Relaxed surfaces of Ag2TeF6 (P42/mnm)

Miller indices refer to the conventional cell with roughly a = 5.2 Å, c = 10.8 Å. A slab's termination, or an adsorbate's site, needn't be the most stable one. Unless it was free, the lattice is the bulk crystal's, which may come from another functional.

A (101) slab (12 Ag, 36 F and 6 Te atoms), relaxed in r2SCAN+rVV10 with the first 18 atoms held:
54
Lattice="5.2564 0 0 0 12.1263 0 0 0 27.0325" pbc="T T F"
Ag 0 4.286 11.937
Ag 2.628 10.349 11.937
F 1.659 0.513 11.963
F 0.969 6.576 11.963
F 4.096 2.142 12.194
F 3.789 8.205 12.194
F 1.659 3.34 13.323
F 0.969 9.403 13.323
Te 2.628 1.506 13.516
Te 0 7.569 13.516
F 4.288 5.736 13.709
F 3.597 11.799 13.709
F 1.161 0.87 14.839
F 1.467 6.933 14.839
F 3.597 2.5 15.069
Ag 2.628 4.79 15.096
F 4.288 8.563 15.069
Ag 0 10.853 15.096
F 1.912 2.546 7.606
F 0.716 8.609 7.606
F 4.296 3.839 7.771
F 3.588 9.902 7.771
F 2.17 4.984 8.262
F 0.458 11.047 8.262
F 3.882 1.407 8.717
F 4.003 7.47 8.717
Ag 0.184 5.768 8.915
Ag 2.444 11.831 8.915
Te 2.912 3.33 8.985
Te 4.972 9.393 8.985
F 0.937 3.359 9.929
F 1.691 9.422 9.929
Ag 0.253 1.02 10.251
Ag 2.376 7.083 10.251
F 3.666 5.073 10.375
F 4.218 11.136 10.375
F 1.038 4.003 16.657
F 1.59 10.066 16.657
Ag 5.004 1.993 16.782
Ag 2.881 8.056 16.782
F 3.565 5.717 17.103
F 4.319 11.78 17.103
Te 0.284 5.746 18.048
Te 2.344 11.809 18.048
Ag 2.813 3.308 18.118
Ag 5.072 9.371 18.118
F 1.375 1.606 18.316
F 1.253 7.669 18.316
F 4.798 4.092 18.771
F 3.087 10.155 18.771
F 1.668 5.236 19.262
F 0.96 11.3 19.262
F 3.344 0.466 19.426
F 4.54 6.53 19.426

A (211) slab (20 Ag, 60 F and 10 Te atoms), relaxed in r2SCAN+rVV10 with the first 38 atoms held:
90
Lattice="11.7536 0 0 -4.7014 11.1778 0 0 0 27.442" pbc="T T F"
Te 4.701 1.977 11.423
Te 8.228 7.566 11.423
F 6.001 3.602 11.517
F 0.656 2.058 11.796
F -1.557 7.704 12.064
F 3.959 9.321 12.12
F 6.001 0.535 12.176
Ag 8.228 4.004 12.189
Ag 0 9.593 12.189
F 7.794 9.373 12.364
F 3.959 6.254 12.78
Ag 8.228 0.445 12.955
F -1.3 3.914 12.968
Ag 0 6.034 12.955
F 7.794 6.306 13.023
F 1.557 7.923 13.079
F 4.045 2.391 13.348
F 10.454 0.847 13.627
Te 0 2.472 13.721
Te 3.526 8.061 13.721
F 1.3 4.096 13.815
F 7.708 2.552 14.094
F 5.495 8.199 14.363
F -0.742 9.815 14.419
F 1.3 1.029 14.474
Ag 3.526 4.499 14.487
Ag 7.052 10.087 14.487
F 3.093 9.867 14.662
F -0.742 6.748 15.078
Ag 3.526 0.939 15.253
F 5.752 4.408 15.266
Ag 7.052 6.528 15.253
F 3.093 6.801 15.322
F -3.144 8.417 15.378
F -0.656 2.886 15.646
F 5.752 1.342 15.925
Te 7.052 2.966 16.019
Te -1.175 8.555 16.019
F -0.723 1.761 7.609
F 2.38 8.525 8.14
F 8.881 0.885 8.538
F -0.006 7.625 8.511
F 9.208 3.415 8.728
F 1.996 5.969 8.653
Ag -1.255 5.574 8.814
Te 10.304 1.963 9.321
F -0.083 3.56 9.307
Te 1.601 7.597 9.578
F 6.352 10.956 9.627
F 5.637 1.564 9.752
Ag 5.009 9.251 9.805
F -2.807 8.622 9.923
F 3.72 7.454 10.031
F 1.088 9.651 10.1
Ag 2.791 11.104 10.09
F 6.481 7.314 10.185
F 3.633 3.558 10.433
F 8.858 5.854 10.542
Ag 4.976 5.569 10.583
Ag -3.385 11.045 10.588
F 0.196 6.04 10.658
Ag 1.542 4.247 10.878
F 8.697 1.865 11.03
F 3.438 0.268 11.195
F 8.315 4.675 16.247
F 3.056 3.079 16.412
Ag 10.211 0.696 16.564
F 6.856 10.082 16.784
Ag -1.317 5.076 16.854
F -1.806 10.267 16.9
Ag 2.076 10.552 16.859
F 8.121 1.386 17.009
F 5.964 6.47 17.342
F 0.571 8.807 17.257
Ag 4.261 5.017 17.352
F 3.332 8.667 17.411
F -1.894 7.499 17.519
Ag 2.043 6.87 17.637
F 6.117 3.38 17.69
F 0.7 5.165 17.815
Te 5.451 8.524 17.864
F 0.083 1.384 18.135
Te 1.45 2.98 18.121
Ag -3.447 10.547 18.628
F 2.546 1.529 18.714
F 5.056 10.153 18.789
F 2.872 4.059 18.904
F 7.058 8.496 18.931
F 4.673 7.597 19.302
F 0.723 3.183 19.833

A (110) slab (12 Ag, 36 F and 6 Te atoms), relaxed in r2SCAN+rVV10 with the first 20 atoms held:
54
Lattice="7.4336 0 0 0 10.9278 0 0 0 25.9841" pbc="T T F"
F 3.717 0 10.917
F 0 0 11.35
F 0 3.895 11.622
F 0 7.032 11.622
Te 3.717 0 12.992
F 2.347 1.569 12.992
F 5.087 1.569 12.992
Ag 0 1.82 12.992
Ag 3.717 3.644 12.992
Te 0 5.464 12.992
F 2.075 5.464 12.992
F 5.358 5.464 12.992
Ag 3.717 7.284 12.992
Ag 0 9.108 12.992
F 2.347 9.359 12.992
F 5.087 9.359 12.992
F 0 3.895 14.362
F 0 7.032 14.362
F 0 0 14.634
F 3.717 0 15.067
F 0 0 7.225
F 3.717 4.194 8.228
F 3.717 6.734 8.228
F 1.378 1.57 8.959
F 6.056 1.57 8.959
F 1.378 9.357 8.959
F 6.056 9.357 8.959
Te 0 0 9.13
Ag 3.717 1.699 9.201
Ag 3.717 9.229 9.201
Ag 0 3.617 9.292
Ag 0 7.31 9.292
F 1.665 5.464 9.369
F 5.768 5.464 9.369
Te 3.717 5.464 9.665
F 3.717 3.471 10.681
F 3.717 7.456 10.681
F 3.717 3.471 15.303
F 3.717 7.456 15.303
Te 3.717 5.464 16.319
F 1.665 5.464 16.615
F 5.768 5.464 16.615
Ag 0 3.617 16.692
Ag 0 7.31 16.692
Ag 3.717 1.699 16.783
Ag 3.717 9.229 16.783
Te 0 0 16.854
F 1.378 1.57 17.025
F 6.056 1.57 17.025
F 1.378 9.357 17.025
F 6.056 9.357 17.025
F 3.717 4.194 17.756
F 3.717 6.734 17.756
F 0 0 18.759

A (001) slab (4 Ag, 12 F and 2 Te atoms), relaxed in r2SCAN+rVV10 with the first 6 atoms held:
18
Lattice="5.2564 0 0 0 5.2564 0 0 0 23.5045" pbc="T T F"
F 1.659 1.659 10.589
F 3.597 3.597 10.589
Ag 0 0 10.841
Ag 2.628 2.628 12.664
F 4.288 0.969 12.916
F 0.969 4.288 12.916
Ag 0 0 7.38
F 1.564 1.564 7.556
F 3.693 3.693 7.556
Te 2.628 2.628 9.032
F 4.08 1.176 9.153
F 1.176 4.08 9.153
F 1.452 1.452 14.351
F 3.804 3.804 14.351
Te 0 0 14.473
F 4.192 1.065 15.949
F 1.065 4.192 15.949
Ag 2.628 2.628 16.124

A (211) slab (20 Ag, 60 F and 10 Te atoms), relaxed in r2SCAN+rVV10 with the first 32 atoms held:
90
Lattice="11.7536 0 0 -4.7014 11.1778 0 0 0 25.4742" pbc="T T F"
F 5.358 1.563 10.812
F 3.144 7.21 11.081
F -3.093 8.826 11.137
F 10.703 0.041 11.192
Ag 1.175 3.51 11.205
Ag 4.701 9.099 11.205
F 0.742 8.879 11.38
F 8.661 5.76 11.796
F 3.402 3.42 11.984
Ag 4.701 5.54 11.971
F 0.742 5.812 12.039
Ag -3.526 11.128 11.971
F 6.259 7.428 12.096
F 8.747 1.897 12.364
F 3.402 0.353 12.643
Te 4.701 1.977 12.737
Te 8.228 7.566 12.737
F 6.001 3.602 12.831
F 0.656 2.058 13.111
F -1.557 7.704 13.379
F 3.959 9.321 13.435
F 6.001 0.535 13.491
Ag 8.228 4.004 13.503
Ag 0 9.593 13.503
F 7.794 9.373 13.678
F 3.959 6.254 14.094
Ag 8.228 0.445 14.269
F -1.3 3.914 14.282
Ag 0 6.034 14.269
F 7.794 6.306 14.338
F 1.557 7.923 14.394
F 4.045 2.391 14.662
F 1.98 2.187 7.205
F 4.482 4.278 7.269
F -1.563 5.916 7.79
F 4.8 0.947 7.945
Te 5.109 6.04 7.921
F 3.188 6.447 8.104
Ag -2.232 7.832 8.149
F -3.177 9.726 8.103
Ag 2.032 4.228 8.154
Te 2.752 0.665 8.341
F 6.801 5.112 8.3
F 10.125 1.022 8.741
Ag 5.907 2.822 8.866
F 0.594 8.352 8.851
F 5.625 7.475 9.188
F 3.181 2.224 9.39
F 1.158 0.82 9.473
Ag 6.88 9.613 9.547
F 8.246 2.889 9.601
F 0.513 5.102 9.566
F 4.702 5.149 9.563
Ag 1.27 10.638 9.569
Ag 9.578 4.984 9.672
F 3.524 10.356 9.727
F -1.23 10.866 9.87
Te 9.212 1.283 10.397
Te 0.976 7.126 10.415
F -0.934 7.115 10.577
F 10.555 2.629 10.675
F 10.601 1.326 14.799
F 5.636 8.018 14.897
Te 0.191 2.672 15.078
Te 3.725 8.006 15.06
F 5.932 4.267 15.604
F 1.178 4.777 15.747
Ag 6.877 10.149 15.802
F 1.157 1.066 15.873
Ag 3.431 4.495 15.905
Ag -2.179 5.52 15.927
F -0.001 9.983 15.911
F 4.188 10.031 15.908
F 8.245 3.135 16.001
F 6.222 1.731 16.084
F -0.924 7.658 16.286
Ag 3.496 1.133 16.608
F 4.108 6.781 16.623
F -0.722 2.933 16.733
Te 6.651 3.29 17.134
F -2.1 10.021 17.174
Ag 6.934 7.3 17.325
Ag 2.669 10.905 17.32
F 7.879 5.406 17.372
F 1.514 8.686 17.371
F 4.603 3.008 17.529
Te -0.407 9.092 17.553
F 6.265 9.216 17.685
F 0.22 10.855 18.205
F 7.423 1.768 18.269

A (101) slab (20 Ag, 60 F and 10 Te atoms), relaxed in r2SCAN+rVV10 with the first 34 atoms held:
90
Lattice="5.2564 0 0 0 12.1263 0 0 0 36.5063" pbc="T T F"
F 4.288 5.736 13.709
F 3.597 11.799 13.709
F 1.161 0.87 14.839
F 1.467 6.933 14.839
F 3.597 2.5 15.069
Ag 2.628 4.79 15.096
F 4.288 8.563 15.069
Ag 0 10.853 15.096
Ag 0 2.007 16.674
F 0.969 4.297 16.7
Ag 2.628 8.071 16.674
F 1.659 10.36 16.7
F 3.789 5.927 16.931
F 4.096 11.99 16.931
F 1.659 1.061 18.06
F 0.969 7.124 18.06
Te 0 5.291 18.253
Te 2.628 11.354 18.253
F 4.288 3.457 18.446
F 3.597 9.521 18.446
F 1.467 4.655 19.576
F 1.161 10.718 19.576
F 3.597 0.221 19.806
Ag 2.628 2.511 19.833
F 4.288 6.284 19.806
Ag 0 8.574 19.833
F 0.969 2.019 21.437
Ag 2.628 5.792 21.411
F 1.659 8.082 21.437
Ag 0 11.855 21.411
F 3.789 3.648 21.668
F 4.096 9.712 21.668
F 0.969 4.846 22.797
F 1.659 10.909 22.797
F 1.932 3.541 7.652
F 0.696 9.604 7.652
F 4.29 4.768 7.954
F 3.595 10.831 7.954
F 2.152 5.909 8.609
F 0.476 11.972 8.609
F 3.815 2.302 8.813
F 4.07 8.365 8.813
Te 2.911 4.144 9.108
Te 4.973 10.208 9.108
Ag 2.458 0.516 9.381
Ag 0.17 6.579 9.381
F 0.882 3.913 10.053
F 1.746 9.977 10.053
Ag 0.16 1.747 10.544
Ag 2.468 7.811 10.544
F 3.759 5.89 10.787
F 4.126 11.954 10.787
F 3.078 2.487 11.632
F 4.806 8.55 11.632
Ag 4.84 4.183 12.049
Ag 3.045 10.246 12.049
F 1.306 0.499 12.296
F 1.322 6.563 12.296
Te 2.514 1.516 13.485
F 1.244 3.059 13.505
Te 0.115 7.58 13.485
F 1.385 9.123 13.505
F 3.872 1.459 23.002
Te 5.142 3.002 23.022
F 4.013 7.522 23.002
Te 2.743 9.065 23.022
F 3.934 4.019 24.211
F 3.951 10.082 24.211
Ag 2.211 0.336 24.458
Ag 0.417 6.399 24.458
F 0.45 2.032 24.875
F 2.178 8.095 24.875
F 1.498 4.691 25.719
F 1.131 10.754 25.719
Ag 2.788 2.771 25.962
Ag 5.096 8.834 25.962
F 3.51 0.605 26.454
F 4.374 6.668 26.454
Ag 5.086 4.003 27.126
Ag 2.798 10.066 27.126
Te 0.283 0.374 27.398
Te 2.345 6.437 27.398
F 1.187 2.217 27.694
F 1.441 8.28 27.694
F 3.104 4.673 27.897
F 4.78 10.736 27.897
F 0.967 5.814 28.552
F 1.661 11.877 28.552
F 4.56 0.978 28.854
F 3.324 7.041 28.854

A (113) slab (24 Ag, 72 F and 12 Te atoms), relaxed in r2SCAN+rVV10 with the first 50 atoms held:
108
Lattice="7.4336 0 0 3.7168 15.6125 0 0 0 30.0381" pbc="T T F"
F 7.434 1.289 12.061
F 3.717 6.476 12.432
F 6.064 8.747 12.403
F 8.804 8.747 12.403
F 7.434 12.051 12.422
Ag 7.434 3.72 12.584
Ag 3.717 8.923 12.583
F 5.358 14.128 12.584
Te 7.434 14.128 12.584
F 9.509 14.128 12.584
F 3.717 0.592 12.745
F 7.434 6.167 12.735
F 2.347 3.896 12.764
F 5.087 3.896 12.764
F 3.717 11.354 13.106
Te 3.717 4.994 13.884
Ag 7.434 10.199 13.885
Ag 3.717 15.402 13.884
F 7.434 14.247 14.663
F 7.434 3.822 15.033
F 2.347 6.092 15.005
F 5.087 6.092 15.005
F 3.717 9.397 15.024
Ag 3.717 1.066 15.186
Ag 7.434 6.268 15.184
Te 3.717 11.473 15.185
F 5.792 11.473 15.185
F 9.075 11.473 15.185
F 3.717 3.512 15.337
F 3.717 13.55 15.346
F 1.37 1.242 15.366
F 6.064 1.242 15.366
F 7.434 8.699 15.708
Te 7.434 2.34 16.486
Ag 3.717 7.545 16.487
Ag 7.434 12.747 16.485
F 3.717 11.593 17.264
F 3.717 1.167 17.635
F 1.37 3.438 17.606
F 6.064 3.438 17.606
F 7.434 6.742 17.625
Ag 3.717 3.614 17.786
F 5.358 8.819 17.787
Te 7.434 8.819 17.787
F 9.509 8.819 17.787
Ag 3.717 14.024 17.787
F 7.434 0.858 17.939
F 7.434 10.895 17.948
F 6.064 14.2 17.967
F 8.804 14.2 17.967
F 6.291 9.776 7.395
F 7.751 12.463 7.748
Te 3.937 4.261 7.867
F 3.883 6.223 7.862
F 3.625 9.209 8.028
Ag 8.589 10.24 7.97
F 1.973 4.346 8.067
F 7.514 1.249 8.201
F 5.859 4.415 8.218
Ag 5.979 13.248 8.547
F 3.957 2.44 8.638
Te 5.033 10.316 8.814
F 2.817 11.582 8.951
Ag 9.161 13.57 9.198
F 5.542 8.569 9.442
F 4.18 14.003 9.373
Ag 7.728 4.442 9.685
F 3.835 4.627 9.743
F 8.795 8.649 9.794
F 6.663 10.746 9.946
Ag 3.553 7.267 10.024
F 5.874 0.079 10.1
Te 0.236 0.912 10.07
F 6.478 2.433 10.15
F 1.559 2.437 10.238
F 6.23 6.171 10.479
F 4.113 10.214 10.614
F 7.242 14.312 10.551
F 8.903 6.278 10.763
Ag 8.944 10.914 10.836
Ag 3.951 2.402 11.076
Ag 3.689 12.775 11.245
Te 7.464 7.552 11.253
F 4.592 5.943 18.038
Ag 7.255 4.924 19.13
Te 7.518 15.309 19.126
Ag 3.672 9.937 19.15
F 2.524 5.672 19.503
F 5.374 0.672 19.734
F 4.953 12.159 19.689
F 7.322 9.157 19.862
F 4.731 4.567 20.144
Te 4.244 6.472 20.097
F 9.958 11.973 20.125
Ag 7.449 11.66 20.218
Ag 7.675 1.23 20.293
Ag 2.726 3.315 20.416
F 2.765 8.082 20.44
F 4.067 14.347 20.431
F 2.7 1.055 20.482
F 8.045 13.932 20.509
F 7.928 3.449 20.669
Ag 8.245 7.042 20.808
F 6.129 6.481 21.092
Te 4.028 12.551 21.315
F 4.296 10.632 21.524
F 3.54 6.007 21.805
F 5.878 12.742 21.896

A (211) slab (32 Ag, 96 F and 16 Te atoms), relaxed in r2SCAN+rVV10 with the first 52 atoms held:
144
Lattice="11.7536 0 0 -4.7014 11.1778 0 0 0 32.3686" pbc="T T F"
F 6.001 3.602 12.831
F 0.656 2.058 13.111
F -1.557 7.704 13.379
F 3.959 9.321 13.435
F 6.001 0.535 13.491
Ag 8.228 4.004 13.503
Ag 0 9.593 13.503
F 7.794 9.373 13.678
F 3.959 6.254 14.094
Ag 8.228 0.445 14.269
F -1.3 3.914 14.282
Ag 0 6.034 14.269
F 7.794 6.306 14.338
F 1.557 7.923 14.394
F 4.045 2.391 14.662
F 10.454 0.847 14.942
Te 0 2.472 15.035
Te 3.526 8.061 15.035
F 1.3 4.096 15.129
F 7.708 2.552 15.409
F 5.495 8.199 15.677
F -0.742 9.815 15.733
F 1.3 1.029 15.789
Ag 3.526 4.499 15.802
Ag 7.052 10.087 15.802
F 3.093 9.867 15.976
F -0.742 6.748 16.393
Ag 3.526 0.939 16.567
F 5.752 4.408 16.58
Ag 7.052 6.528 16.567
F 3.093 6.801 16.636
F -3.144 8.417 16.692
F -0.656 2.886 16.96
F 5.752 1.342 17.24
Te 7.052 2.966 17.333
Te -1.175 8.555 17.333
F 8.352 4.591 17.427
F 3.007 3.046 17.707
F 0.793 8.693 17.975
F 6.31 10.31 18.031
F 8.352 1.524 18.087
Ag -1.175 4.993 18.1
Ag 2.351 10.582 18.1
F -1.609 10.362 18.274
F 6.31 7.243 18.691
Ag 10.578 1.434 18.865
F 1.051 4.903 18.878
Ag 2.351 7.023 18.865
F -1.609 7.295 18.934
F 3.908 8.911 18.99
F 6.396 3.38 19.258
F 1.051 1.836 19.538
F 6.685 4.432 7.785
F 4.534 6.001 7.88
Te 6.453 6.378 7.914
F 2.763 3.099 8.072
F -3.246 10.495 8.241
F 4.92 1.292 8.522
F 8.305 6.509 8.612
F 6.021 8.111 8.743
Te 2.898 1.205 8.778
F 10.213 1.587 9.005
F 0.764 9.108 8.97
Ag -2.264 8.748 9.18
Ag 6.542 10.42 9.3
F -0.821 7.031 9.442
Ag 3.121 4.819 9.532
F 4.169 10.413 9.585
Ag 5.766 3.441 9.746
F 6.198 5.864 9.743
Ag 1.902 11.004 9.707
F 1.237 1.529 9.798
F 0.724 4.994 9.785
F 8.294 3.312 9.99
Ag -1.705 4.954 9.957
F -1.435 11.062 10.188
F 3.491 2.33 10.281
Te 0.96 7.603 10.319
Te 9.109 1.54 10.592
F 3.436 6.72 10.69
F 7.865 8.914 11.04
F 6.086 1.596 11.058
Ag 4.665 8.752 11.102
F 10.436 2.822 11.156
F -0.386 8.672 11.182
F 2.034 8.938 11.321
F 10.435 0.329 11.468
Ag 1.135 3.713 11.509
F 8.415 5.738 11.784
Ag 4.774 5.404 11.931
Ag -3.543 11.173 11.856
F 0.69 6.552 11.981
F 8.57 1.936 12.52
F 6.182 7.382 12.523
F 3.275 3.534 12.601
Te 8.166 7.567 12.736
Te 4.642 1.961 12.799
F 3.278 0.458 13.076
F 3.774 4.98 19.292
Te 2.41 3.477 19.57
Te 5.939 9.048 19.633
F 3.778 1.904 19.768
F 10.235 3.502 19.849
F -3.832 9.234 19.845
Ag 2.278 0.034 20.437
F 1.661 10.064 20.388
Ag 5.894 5.443 20.513
F 5.689 10.878 20.585
Ag 5.917 1.725 20.859
F 8.37 5.109 20.9
F 0.317 7.678 21.048
F 8.37 2.616 21.213
F 2.737 7.944 21.186
F 0.966 3.842 21.311
F 6.239 7.702 21.328
Ag -2.315 7.864 21.266
F -1.085 9.896 21.678
Te 9.697 3.898 21.777
Te 1.391 9.012 22.049
F 3.561 3.108 22.088
F 3.785 5.554 22.18
Ag 8.757 0.484 22.412
F 10.511 2.126 22.379
F 6.328 0.444 22.584
Ag 1.286 1.997 22.623
F 5.815 3.909 22.57
F -3.847 10.752 22.626
Ag 0.449 5.612 22.661
Ag 3.931 0.619 22.836
F -1.818 6.202 22.783
F 3.171 9.584 22.926
Ag 7.563 6.196 23.069
Ag 4.614 7.868 23.189
F 8.593 3.851 23.364
F 1.587 7.507 23.398
Te 4.154 4.233 23.591
F 8.083 8.505 23.626
F 2.133 4.146 23.847
F 5.799 10.107 23.757
F 5.597 6.121 24.128
F 4.289 2.339 24.296
Te -4.103 10.237 24.454
F -2.183 10.615 24.489
F 0.367 1.006 24.584

A (110) slab (20 Ag, 60 F and 10 Te atoms), relaxed in r2SCAN+rVV10 with the first 24 atoms held:
90
Lattice="7.4336 0 0 0 10.9278 0 0 0 33.4177" pbc="T T F"
F 0 3.895 14.362
F 0 7.032 14.362
F 0 0 14.634
F 3.717 0 15.067
F 3.717 3.895 15.339
F 3.717 7.032 15.339
Te 0 0 16.709
F 1.37 1.569 16.709
F 6.064 1.569 16.709
Ag 3.717 1.82 16.709
Ag 0 3.644 16.709
F 1.642 5.464 16.709
Te 3.717 5.464 16.709
F 5.792 5.464 16.709
Ag 0 7.284 16.709
Ag 3.717 9.108 16.709
F 1.37 9.359 16.709
F 6.064 9.359 16.709
F 3.717 3.895 18.079
F 3.717 7.032 18.079
F 3.717 0 18.35
F 0 0 18.784
F 0 3.895 19.056
F 0 7.032 19.056
F 0 0 7.268
F 3.717 4.19 8.33
F 3.717 6.738 8.33
F 1.333 1.56 8.905
F 6.101 1.56 8.905
F 1.333 9.368 8.905
F 6.101 9.368 8.905
Te 0 0 9.146
Ag 3.717 1.755 9.184
Ag 3.717 9.172 9.184
Ag 0 3.608 9.32
Ag 0 7.32 9.32
F 1.672 5.464 9.461
F 5.762 5.464 9.461
Te 3.717 5.464 9.769
F 3.717 0 10.604
F 3.717 3.469 10.788
F 3.717 7.458 10.788
F 0 0 11.557
F 0 3.844 11.646
F 0 7.083 11.646
Ag 0 1.797 12.988
Ag 3.717 3.585 13.045
Te 0 5.464 13.013
Ag 3.717 7.343 13.045
Ag 0 9.131 12.988
Te 3.717 0 13.126
F 2.068 5.464 13.055
F 5.366 5.464 13.055
F 2.374 1.465 13.492
F 5.06 1.465 13.492
F 2.374 9.463 13.492
F 5.06 9.463 13.492
F 2.374 1.465 19.925
F 5.06 1.465 19.925
F 2.374 9.463 19.925
F 5.06 9.463 19.925
Te 3.717 0 20.291
Ag 0 1.797 20.43
Ag 3.717 3.585 20.373
Te 0 5.464 20.404
F 2.068 5.464 20.363
F 5.366 5.464 20.363
Ag 3.717 7.343 20.373
Ag 0 9.131 20.43
F 0 3.844 21.771
F 0 7.083 21.771
F 0 0 21.86
F 3.717 3.469 22.63
F 3.717 7.458 22.63
F 3.717 0 22.814
Te 3.717 5.464 23.649
F 1.672 5.464 23.956
F 5.762 5.464 23.956
Ag 0 3.608 24.097
Ag 0 7.32 24.097
Ag 3.717 1.755 24.234
Ag 3.717 9.172 24.234
Te 0 0 24.272
F 1.333 1.56 24.513
F 6.101 1.56 24.513
F 1.333 9.368 24.513
F 6.101 9.368 24.513
F 3.717 4.19 25.088
F 3.717 6.738 25.088
F 0 0 26.149

A (001) slab (8 Ag, 24 F and 4 Te atoms), relaxed in r2SCAN+rVV10 with the first 20 atoms held:
36
Lattice="5.2564 0 0 0 5.2564 0 0 0 34.4323" pbc="T T F"
Ag 0 0 10.841
Ag 2.628 2.628 12.664
F 4.288 0.969 12.916
F 0.969 4.288 12.916
Te 0 0 14.484
F 1.467 1.467 14.484
F 3.789 3.789 14.484
F 4.288 0.969 16.053
F 0.969 4.288 16.053
Ag 2.628 2.628 16.305
Ag 0 0 18.128
F 1.659 1.659 18.38
F 3.597 3.597 18.38
F 4.096 1.161 19.948
Te 2.628 2.628 19.948
F 1.161 4.096 19.948
F 1.659 1.659 21.517
F 3.597 3.597 21.517
Ag 0 0 21.768
Ag 2.628 2.628 23.592
Ag 0 0 7.35
F 1.515 1.515 7.486
F 3.742 3.742 7.486
Te 2.628 2.628 8.943
F 4.064 1.192 9.218
F 1.192 4.064 9.218
F 1.709 1.709 10.488
F 3.548 3.548 10.488
F 4.337 0.919 23.945
F 0.919 4.337 23.945
F 1.436 1.436 25.215
F 3.82 3.82 25.215
Te 0 0 25.489
F 4.143 1.114 26.946
F 1.114 4.143 26.946
Ag 2.628 2.628 27.082
